Relaxed structures from a DFT study of the reaction C6H13S* + H2O → HexSH + OH* at a full inhibitor layer of hexanethiol (bound by HexSH → C6H13S* + ½ H2; 6.1 per nm²) on bare Cu(111)

They can include metastable forms and reference structures, such as a clean host or a free molecule. Learned potentials proposed many of the starting structures, and made any amorphous part.

A slab (C48Cu108H105OS8), relaxed in r2SCAN+rVV10 with the first 54 atoms held:
270
Lattice="13.0813 0 0 -6.5407 11.3288 0 0 0 32.5" pbc="T T F"
Cu 2.907 0 6
Cu 7.267 0 6
Cu 11.628 0 6
Cu 0.727 1.259 6
Cu 5.087 1.259 6
Cu 9.448 1.259 6
Cu -1.454 2.518 6
Cu 2.907 2.518 6
Cu 7.267 2.518 6
Cu 0.727 3.776 6
Cu 5.087 3.776 6
Cu 9.448 3.776 6
Cu -1.454 5.035 6
Cu 2.907 5.035 6
Cu 7.267 5.035 6
Cu -3.634 6.294 6
Cu 0.727 6.294 6
Cu 5.087 6.294 6
Cu -1.454 7.553 6
Cu 2.907 7.553 6
Cu 7.267 7.553 6
Cu -3.634 8.811 6
Cu 0.727 8.811 6
Cu 5.087 8.811 6
Cu -5.814 10.07 6
Cu -1.453 10.07 6
Cu 2.907 10.07 6
Cu 1.454 0 8.056
Cu 5.814 0 8.056
Cu 10.174 0 8.056
Cu -0.727 1.259 8.056
Cu 3.634 1.259 8.056
Cu 7.994 1.259 8.056
Cu 1.454 2.518 8.056
Cu 5.814 2.518 8.056
Cu 10.174 2.518 8.056
Cu -0.727 3.776 8.056
Cu 3.634 3.776 8.056
Cu 7.994 3.776 8.056
Cu -2.907 5.035 8.056
Cu 1.454 5.035 8.056
Cu 5.814 5.035 8.056
Cu -0.727 6.294 8.056
Cu 3.634 6.294 8.056
Cu 7.994 6.294 8.056
Cu -2.907 7.553 8.056
Cu 1.454 7.553 8.056
Cu 5.814 7.553 8.056
Cu -5.087 8.811 8.056
Cu -0.727 8.811 8.056
Cu 3.634 8.811 8.056
Cu -2.907 10.07 8.056
Cu 1.454 10.07 8.056
Cu 5.814 10.07 8.056
Cu 2.162 1.236 10.101
Cu 6.51 1.246 10.104
Cu 10.885 1.249 10.092
Cu -0.001 2.515 10.096
Cu 4.369 2.51 10.099
Cu 8.713 2.514 10.092
Cu 2.172 3.769 10.107
Cu 6.539 3.763 10.132
Cu 10.895 3.756 10.13
Cu -0.02 5.016 10.091
Cu 4.342 5.025 10.096
Cu 8.706 5.027 10.095
Cu -2.177 6.294 10.1
Cu 2.189 6.288 10.089
Cu 6.54 6.291 10.091
Cu 0.003 7.528 10.126
Cu 4.363 7.539 10.13
Cu 8.719 7.536 10.128
Cu -2.191 8.797 10.106
Cu 2.16 8.798 10.099
Cu 6.528 8.806 10.095
Cu -4.353 10.076 10.103
Cu 0.001 10.061 10.104
Cu 4.358 10.066 10.094
Cu -2.182 11.31 10.122
Cu 2.178 11.314 10.125
Cu 6.536 11.311 10.133
Cu 9.48 1.285 12.136
Cu 2.89 2.528 12.084
Cu 7.239 2.511 12.145
Cu 11.625 2.517 12.143
Cu 9.388 3.748 12.141
Cu -1.418 5.051 12.141
Cu 7.302 5.063 12.14
Cu -3.631 6.298 12.148
Cu 0.74 6.257 12.119
Cu 5.075 6.291 12.142
Cu 2.862 7.52 12.14
Cu 7.213 7.529 12.137
Cu -3.599 8.835 12.134
Cu 5.124 8.839 12.144
Cu -5.807 10.081 12.148
Cu -1.473 10.091 12.119
Cu 2.891 10.065 12.143
Cu 0.675 11.304 12.132
Cu 5.032 11.303 12.14
Cu 2.883 0.023 12.199
Cu 0.772 1.29 12.154
Cu 5.064 1.286 12.201
Cu 5.02 3.745 12.151
Cu 0.687 3.757 12.164
Cu 2.927 5.051 12.165
Cu -1.477 7.504 12.158
Cu 0.769 8.8 12.158
O -0.737 8.819 13.515
S 8.027 1.172 13.897
S 12.373 1.178 13.901
S 5.85 4.967 13.898
S 10.201 4.961 13.906
S 3.649 8.745 13.906
S 8.04 8.723 13.897
S 1.512 4.906 13.978
S 4.024 0.565 14.094
H -0.911 9.097 14.422
H 2.213 1.917 14.992
H 3.748 2.798 15.013
H -0.28 6.202 14.978
H 1.259 7.093 14.996
C 3.279 1.832 15.222
H 10.671 2.241 15.233
H 6.31 2.253 15.19
C 0.792 6.122 15.183
H 4.202 6.08 15.249
H 5.741 6.961 15.241
H -5.159 10.738 15.206
C 7.386 2.142 15.337
C 11.754 2.147 15.349
H -0.884 3.143 15.272
H 7.848 3.131 15.277
C 5.285 5.972 15.344
H 8.538 6.062 15.254
H -3.009 6.939 15.282
C -5.592 9.744 15.339
H 1.955 9.8 15.265
H 6.402 9.827 15.266
H 3.466 10.718 15.27
C 9.619 5.947 15.361
C 3.041 9.715 15.361
H 11.72 0.431 16.64
H 7.215 0.451 16.642
C 7.719 1.425 16.631
C 12.142 1.443 16.635
H 5.247 4.273 16.646
H 6.771 5.133 16.646
C 10.003 5.24 16.646
C 5.684 5.278 16.631
C 1.074 5.607 16.582
C 3.455 9.026 16.646
C -5.147 9.091 16.634
H 8.794 1.214 16.663
H 0.149 1.315 16.658
C 3.516 1.386 16.656
H 9.554 4.239 16.657
H 0.64 4.604 16.684
H -1.994 5.082 16.663
H 2.157 5.472 16.698
H 3.056 8.005 16.656
H 7.586 8.051 16.655
H 4.547 8.921 16.664
H -4.051 9.047 16.656
H 3.074 0.392 16.797
H 4.593 1.256 16.815
H 1.881 2.467 17.572
H 3.4 3.337 17.582
H -0.53 6.624 17.619
H 0.993 7.499 17.628
C 2.962 2.339 17.712
C 0.557 6.495 17.709
H 6.254 2.453 17.839
H 6.326 9.855 17.848
C 7.326 2.224 17.869
C 11.688 2.196 17.88
H 10.597 2.316 17.861
H -0.98 3.212 17.865
H 7.837 3.195 17.855
C 5.252 6.045 17.875
C 9.576 6.009 17.891
H 4.165 6.197 17.853
H 8.49 6.163 17.872
H -3.062 7.012 17.876
H 5.695 7.049 17.862
C -5.659 9.82 17.872
C 2.991 9.773 17.891
H 1.9 9.884 17.87
H 3.395 10.793 17.876
H -5.328 10.866 17.85
C 3.242 1.834 19.123
H 0.47 4.879 19.121
H 1.985 5.749 19.127
C 0.897 5.89 19.065
H 7.126 0.536 19.19
H 11.706 0.48 19.181
H 2.806 0.833 19.24
H 8.724 1.251 19.183
H 0.113 1.396 19.189
C 7.655 1.498 19.167
C 12.103 1.503 19.171
H 4.325 1.701 19.249
H 5.18 4.337 19.179
H 9.54 4.288 19.183
H -2.029 5.165 19.21
H 6.719 5.165 19.182
C 5.635 5.335 19.167
C 9.964 5.301 19.183
H 2.986 8.069 19.205
H 7.566 8.117 19.179
H 4.498 8.947 19.185
C 3.409 9.082 19.182
C -5.201 9.169 19.17
H -4.103 9.151 19.201
H 1.636 2.87 20.114
H 3.152 3.74 20.119
C 2.718 2.739 20.231
H -0.656 6.828 20.22
H 0.863 7.702 20.225
C 0.431 6.695 20.269
C 11.643 2.239 20.422
C 7.304 2.299 20.414
H 10.552 2.343 20.396
H 6.234 2.535 20.402
H -1.045 3.263 20.399
H 7.818 3.266 20.376
C 9.512 6.04 20.435
C 5.221 6.098 20.417
H 8.424 6.172 20.398
H 4.139 6.27 20.39
H -3.15 7.052 20.428
H 5.678 7.095 20.396
C 2.99 9.838 20.435
H 6.255 9.895 20.371
C 7.35 9.864 20.417
H 1.902 9.978 20.426
H 3.416 10.848 20.402
H -5.407 10.91 20.411
C 3.025 2.197 21.62
C 0.813 6.023 21.582
C 7.655 1.582 21.71
C 12.066 1.558 21.716
H 0.373 5.024 21.652
C 9.898 5.33 21.725
C 5.593 5.389 21.711
H 1.898 5.902 21.656
C 3.409 9.146 21.724
C -5.291 9.198 21.713
H 11.672 0.54 21.774
H 7.129 0.627 21.785
H 2.577 1.209 21.763
H 8.727 1.37 21.766
H 0.074 1.491 21.785
H 4.103 2.087 21.768
H 9.468 4.326 21.768
H 5.107 4.411 21.776
H -2.098 5.224 21.804
H 6.672 5.222 21.775
H 2.963 8.151 21.798
H 7.445 8.162 21.762
H 4.495 9.021 21.769
H -4.201 9.184 21.796
H 2.644 2.853 22.405
H 0.48 6.598 22.448
H 11.709 2.106 22.591
H 7.387 2.181 22.584
H 9.552 5.88 22.603
H 5.292 5.969 22.586
H 3.102 9.716 22.603
H 7.396 9.723 22.586
